Relaxed surfaces of AgIrS2O8 (C2/m)

Miller indices refer to the conventional cell with roughly a = 8.2 Å, b = 5.2 Å, c = 7.5 Å, beta = 91.2°. A slab's termination, or an adsorbate's site, needn't be the most stable one. Unless it was free, the lattice is the bulk crystal's, which may come from another functional.

A (001) slab (4 Ag, 4 Ir, 32 O and 8 S atoms), relaxed in r2SCAN:
48
Lattice="5.1635 0 0 0 7.9712 0 0 0 29.0441" pbc="T T F"
Ag 0 0.035 7.443
O 2.582 6.538 7.934
O 0 2.285 8.043
S 0 3.036 9.283
O 1.209 3.922 9.309
O 3.954 3.922 9.309
S 2.582 7.074 9.272
O 1.365 0.001 9.405
O 3.798 0.001 9.405
O 2.582 6.162 10.422
O 0 2.231 10.537
Ir 2.582 4.161 10.805
Ir 0 0.235 10.916
O 2.582 2.166 11.206
O 0 6.19 11.216
O 1.219 4.427 12.329
O 3.944 4.427 12.329
O 1.368 0.468 12.421
O 3.796 0.468 12.421
S 0 5.316 12.411
S 2.582 1.378 12.459
O 2.582 2.098 13.702
O 0 5.973 13.695
Ag 2.582 4.471 14.478
Ag 0 0.336 14.566
O 0 2.709 15.343
O 2.582 6.805 15.349
S 0 3.429 16.585
O 1.214 4.338 16.623
O 3.949 4.338 16.623
S 2.582 7.462 16.633
O 1.363 0.379 16.715
O 3.801 0.379 16.715
O 0 2.64 17.839
O 2.582 6.587 17.828
Ir 2.582 4.572 18.128
Ir 0 0.645 18.239
O 2.582 2.576 18.507
O 0 6.616 18.622
O 1.217 4.805 19.639
O 3.947 4.805 19.639
O 1.372 0.884 19.735
O 3.791 0.884 19.735
S 2.582 1.77 19.761
S 0 5.704 19.773
O 2.582 2.521 21.001
O 0 6.24 21.11
Ag 2.582 4.771 21.601

A (001) slab (2 Ag, 2 Ir, 16 O and 4 S atoms), relaxed in r2SCAN with the first 9 atoms held:
24
Lattice="4.7487 0 0 1.9415 4.3337 0 0 0 28.2129" pbc="T T F"
O 3.624 0.897 12.375
S 2.207 1.43 12.43
O 2.3 2.94 12.375
O 1.624 1.052 13.691
Ag 6.346 4.111 14.522
O 4.377 2.835 15.353
S 3.794 2.458 16.614
O 3.701 0.947 16.669
O 2.378 2.99 16.669
Ag 6.656 4.312 7.242
O 4.691 3.039 7.997
O 4.038 1.165 9.342
S 4.129 2.675 9.284
O 2.715 3.209 9.342
O 4.833 3.131 10.494
Ir 6.518 4.222 10.869
O 1.514 0.98 11.193
O 4.488 2.907 17.828
Ir 6.179 4.002 18.187
O 1.168 0.757 18.445
O 3.3 0.713 19.601
O 2 2.721 19.601
S 1.868 1.21 19.703
O 1.281 0.83 20.929

A (101) slab (4 Ag, 4 Ir, 32 O and 8 S atoms), relaxed in r2SCAN:
48
Lattice="5.1635 0 0 0 11.1295 0 0 0 24.3555" pbc="T T F"
O 0 1.223 7.022
O 1.214 9.432 7.279
O 3.949 9.432 7.279
O 0 7.356 7.487
S 0 8.752 7.844
Ir 2.582 10.639 8.213
S 0 1.429 8.44
Ag 0 5.054 8.41
O 0 2.814 8.92
O 1.227 0.778 9.103
O 3.936 0.778 9.103
O 0 9.032 9.32
O 2.582 9.44 9.785
O 2.582 4.495 9.913
O 1.365 6.553 9.922
O 3.798 6.553 9.922
S 2.582 5.834 10.457
Ag 2.582 2.173 10.686
Ir 0 7.754 10.873
S 2.582 9.679 11.27
O 2.582 11.042 11.709
O 1.37 8.963 11.82
O 3.794 8.963 11.82
O 2.582 5.957 11.926
O 0 6.42 12.43
O 1.212 3.414 12.536
O 3.951 3.414 12.536
O 0 1.336 12.646
S 0 2.698 13.086
Ir 2.582 4.623 13.483
Ag 0 10.204 13.67
S 0 6.543 13.898
O 1.217 5.825 14.434
O 3.947 5.825 14.434
O 0 7.882 14.443
O 0 2.938 14.57
O 2.582 3.345 15.035
O 1.355 0.47 15.253
O 3.809 0.47 15.253
O 2.582 9.563 15.436
Ag 2.582 7.323 15.946
S 2.582 10.948 15.915
Ir 0 1.739 16.142
S 2.582 3.625 16.511
O 2.582 5.021 16.868
O 1.367 2.945 17.077
O 3.796 2.945 17.077
O 2.582 0.025 17.334
